Relaxed surfaces of Ca2NiSi3 (P6/mmm)

Miller indices refer to the conventional cell with roughly a = 8.0 Å, c = 4.2 Å. A slab's termination, or an adsorbate's site, needn't be the most stable one. Unless it was free, the lattice is the bulk crystal's, which may come from another functional.

A (0001) slab (12 Ca, 6 Ni and 18 Si atoms), relaxed in r2SCAN with the first 16 atoms held:
36
Lattice="7.9848 0 0 -3.9924 6.9151 0 0 0 27.8813" pbc="T T F"
Ca 0 0 11.797
Ca 3.992 0 11.797
Ca -1.996 3.458 11.797
Ca 1.996 3.458 11.797
Si 2.053 1.186 13.941
Si 5.931 1.186 13.941
Ni 3.992 2.305 13.941
Si 0 2.371 13.941
Si 3.992 4.544 13.941
Ni 0 4.61 13.941
Si -1.939 5.73 13.941
Si 1.939 5.73 13.941
Ca 0 0 16.084
Ca 3.992 0 16.084
Ca -1.996 3.458 16.084
Ca 1.996 3.458 16.084
Ca 3.992 0 7.847
Ca 1.996 3.458 7.847
Si 1.964 1.134 9.647
Si 5.927 1.244 9.631
Ni 3.923 2.265 9.597
Si -0.049 2.404 9.631
Si 4.041 4.511 9.631
Ni 0.069 4.65 9.597
Si -1.935 5.671 9.631
Si 2.029 5.781 9.647
Ni 4.053 2.34 18.164
Ni -0.061 4.575 18.164
Si 5.909 1.121 18.259
Si 2.137 1.234 18.291
Si 0.067 2.359 18.259
Si 3.925 4.556 18.259
Si 1.855 5.681 18.291
Si -1.916 5.794 18.259
Ca 0 0 19.995
Ca -1.996 3.458 19.986

A (0001) slab (12 Ca, 6 Ni and 18 Si atoms), relaxed in r2SCAN with the first 12 atoms held:
36
Lattice="7.9848 0 0 -3.9924 6.9151 0 0 0 25.7377" pbc="T T F"
Si 2.053 1.186 11.797
Si 5.931 1.186 11.797
Ni 3.992 2.305 11.797
Si 0 2.371 11.797
Si 3.992 4.544 11.797
Ni 0 4.61 11.797
Si -1.939 5.73 11.797
Si 1.939 5.73 11.797
Ca 0 0 13.941
Ca 3.992 0 13.941
Ca -1.996 3.458 13.941
Ca 1.996 3.458 13.941
Si 2.042 1.179 7.432
Si 5.942 1.179 7.432
Si 0 2.358 7.432
Si 3.992 4.557 7.432
Si -1.95 5.736 7.432
Si 1.95 5.736 7.432
Ni 3.992 2.305 7.626
Ni 0 4.61 7.626
Ca 3.992 0 9.594
Ca -1.996 3.458 9.594
Ca 1.996 3.458 9.594
Ca 0 0 9.669
Si 2.05 1.183 16.092
Si 5.935 1.183 16.092
Si 0 2.367 16.092
Si 3.992 4.548 16.092
Si -1.943 5.732 16.092
Si 1.943 5.732 16.092
Ni 3.992 2.305 16.224
Ni 0 4.61 16.224
Ca 0 0 18.034
Ca 3.992 0 18.059
Ca -1.996 3.458 18.059
Ca 1.996 3.458 18.059

A (20-21) slab (16 Ca, 8 Ni and 24 Si atoms), relaxed in r2SCAN:
48
Lattice="7.9848 0 0 3.9924 11.0152 0 0 0 24.0938" pbc="T T F"
Si 3.992 10.84 7.492
Si 1.942 5.216 7.717
Si 6.043 5.216 7.717
Ni 7.985 10.649 7.898
Ca 1.954 2.115 8.002
Ca 6.031 2.115 8.002
Ca 3.992 7.568 8.02
Ca 7.985 7.613 8.046
Si 3.992 4.386 8.415
Ni 7.985 4.484 8.402
Si 5.955 10.036 8.385
Si 10.015 10.036 8.385
Ni 3.992 2.975 10.165
Si 7.985 3.153 10.178
Si 6.061 8.566 10.251
Si 9.909 8.566 10.251
Ca 3.992 10.98 10.707
Ca 7.985 10.985 10.675
Ca 2.008 5.492 10.751
Ca 5.976 5.492 10.751
Si 2.06 2.397 11.117
Si 5.925 2.397 11.117
Si 3.992 7.84 11.19
Ni 7.985 7.878 11.154
Ni 3.992 6.474 12.94
Si 7.985 6.512 12.904
Si 2.06 0.94 12.977
Si 5.925 0.94 12.977
Ca 6.001 8.86 13.343
Ca 9.969 8.86 13.343
Ca 3.992 3.367 13.418
Ca 7.985 3.372 13.387
Si 5.916 5.786 13.843
Si 10.053 5.786 13.843
Si 7.985 0.184 13.916
Ni 3.992 0.362 13.928
Si 1.962 4.316 15.709
Si 6.023 4.316 15.709
Ni 3.992 9.869 15.692
Si 7.985 9.966 15.679
Ca 3.992 6.739 16.048
Ca 1.954 1.222 16.092
Ca 6.031 1.222 16.092
Ca 7.985 6.784 16.074
Ni 3.992 3.703 16.196
Si 5.935 9.136 16.377
Si 10.035 9.136 16.377
Si 7.985 3.512 16.601

A (10-11) slab (12 Ca, 6 Ni and 18 Si atoms), relaxed in r2SCAN:
36
Lattice="7.9848 0 0 3.9924 8.1362 0 0 0 25.951" pbc="T T F"
Ca 1.956 3.202 7.646
Si 6.093 5.86 8.246
Si 10.02 6.049 8.267
Si 4.05 4.934 8.698
Ni 8.075 5.085 8.685
Ca 3.991 8.047 9.376
Ca 8 8.045 9.382
Ni 3.944 2.984 9.83
Si 7.904 3.154 9.791
Si 2.009 2.09 10.418
Si 5.898 2.114 10.432
Ca 5.962 5.151 11.196
Ca 9.985 5.152 11.183
Si 2.049 0.114 11.766
Si 5.926 0.138 11.763
Si 3.98 7.248 12.419
Ni 7.983 7.32 12.376
Ca 3.982 2.259 12.976
Ca 7.976 2.259 12.976
Si 7.973 5.406 13.532
Ni 3.99 5.334 13.575
Si 5.926 4.38 14.188
Si 10.034 4.404 14.186
Ca 5.993 7.502 14.768
Ca 9.955 7.503 14.755
Si 2.009 2.428 15.533
Si 5.898 2.404 15.519
Ni 3.944 1.534 16.121
Si 7.904 1.364 16.16
Ca 4.008 4.609 16.569
Ca 7.983 4.607 16.575
Ni 4.082 7.569 17.266
Si 8.043 7.72 17.253
Si 6.027 6.605 17.684
Si 10.085 6.794 17.705
Ca 1.956 1.316 18.305

A (11-21) slab (16 Ca, 8 Ni and 24 Si atoms), relaxed in r2SCAN with the first 18 atoms held:
48
Lattice="9.0629 0 0 -1.4896 8.9397 0 0 0 26.7068" pbc="T T F"
Ca 5.545 1.197 11.934
Si 8.268 2.73 11.934
Ni 6.559 4.177 11.934
Ca 0.269 5.667 11.934
Ni 3.042 7.157 11.934
Si 1.334 8.604 11.934
Si 8.268 0.895 13.437
Ca 2.028 2.394 13.395
Si 4.851 3.892 13.353
Si 3.042 5.425 13.353
Ca 5.815 6.864 13.395
Si -0.476 8.303 13.437
Ni 6.559 0.611 14.856
Si 4.851 2.058 14.856
Ca 7.573 3.591 14.856
Si 1.233 5.123 14.856
Ni -0.476 6.571 14.856
Ca 2.297 8.061 14.856
Ca 1.672 1.974 7.601
Ca 5.298 6.256 7.551
Si 4.349 3.388 7.717
Si 2.625 4.848 7.718
Si 7.21 8.516 7.752
Si 6.499 0.128 8.844
Si -0.945 6.435 8.842
Ni 4.627 1.541 8.922
Ni 0.758 4.819 8.922
Ca 7.19 3.232 9.067
Ca 2.006 7.625 9.067
Si 2.854 1.476 10.342
Si 0.986 3.059 10.342
Si 6.542 5.893 10.513
Si 4.738 7.421 10.514
Ca 0.011 0.012 10.64
Ca 3.779 4.461 10.557
Ca 0.199 0.234 16.235
Si 3.032 1.787 16.279
Si 1.265 3.284 16.279
Si 6.887 6.226 16.344
Si 5.009 7.817 16.344
Ca 4.099 4.838 16.423
Ca 5.794 1.499 17.749
Ca 0.526 5.961 17.749
Si 3.115 7.581 17.75
Ni 3.054 0.267 17.81
Ni -0.238 3.057 17.81
Si 6.966 4.318 17.75
Si 1.513 1.786 18.392

A (0001) slab (24 Ca, 12 Ni and 36 Si atoms), relaxed in r2SCAN:
72
Lattice="7.9848 0 0 0 13.8302 0 0 0 27.8813" pbc="T T F"
Ca 1.962 10.33 7.735
Ca 6.022 10.33 7.735
Ca 0 0.03 7.774
Ca 3.992 0.126 7.767
Ni 3.992 11.488 9.471
Si 2.028 1.251 9.63
Si 5.957 1.251 9.63
Si 0 2.439 9.604
Si 3.992 4.528 9.63
Si 1.952 5.693 9.625
Si 6.033 5.693 9.625
Si 1.918 8.025 9.604
Si 6.067 8.025 9.604
Ni 0 9.229 9.608
Si 3.992 9.2 9.605
Si 0 11.461 9.645
Si 2.061 12.661 9.646
Si 5.924 12.661 9.646
Ni 3.992 2.284 9.723
Ni 0 4.636 9.849
Ca 0 0.016 11.792
Ca 3.992 0.024 11.788
Ca 2.003 3.469 11.797
Ca 5.981 3.469 11.797
Ca 0 6.901 11.784
Ca 3.992 6.915 11.82
Ca 2.006 10.358 11.775
Ca 5.979 10.358 11.775
Si 2.058 1.19 13.942
Si 5.927 1.19 13.942
Ni 0 4.613 13.944
Si 1.935 8.105 13.94
Si 6.05 8.105 13.94
Ni 0 9.225 13.921
Si 3.992 9.29 13.928
Si 0 11.46 13.91
Ni 3.992 11.528 13.937
Si 2.055 12.646 13.904
Si 5.93 12.646 13.904
Ni 3.992 2.31 13.96
Si 0 2.375 13.953
Si 3.992 4.545 13.971
Si 1.937 5.731 13.978
Si 6.047 5.731 13.978
Ca 0 0 16.061
Ca 1.987 3.443 16.107
Ca 5.998 3.443 16.107
Ca 0 6.939 16.093
Ca 3.992 6.932 16.09
Ca 1.989 10.384 16.084
Ca 5.996 10.384 16.084
Ca 3.992 13.816 16.098
Ni 3.992 11.551 18.032
Si 3.992 4.546 18.236
Si 1.932 5.746 18.235
Si 6.053 5.746 18.235
Ni 0 9.199 18.158
Si 2.074 1.11 18.278
Si 5.911 1.11 18.278
Si 0 2.285 18.277
Ni 3.992 2.314 18.273
Si 1.965 8.166 18.251
Si 6.02 8.166 18.251
Si 3.992 9.354 18.277
Si 0 11.443 18.251
Si 2.041 12.608 18.256
Si 5.944 12.608 18.256
Ni 0 4.573 18.41
Ca 2.03 3.415 20.146
Ca 5.955 3.415 20.146
Ca 3.992 6.945 20.108
Ca 0 7.041 20.115
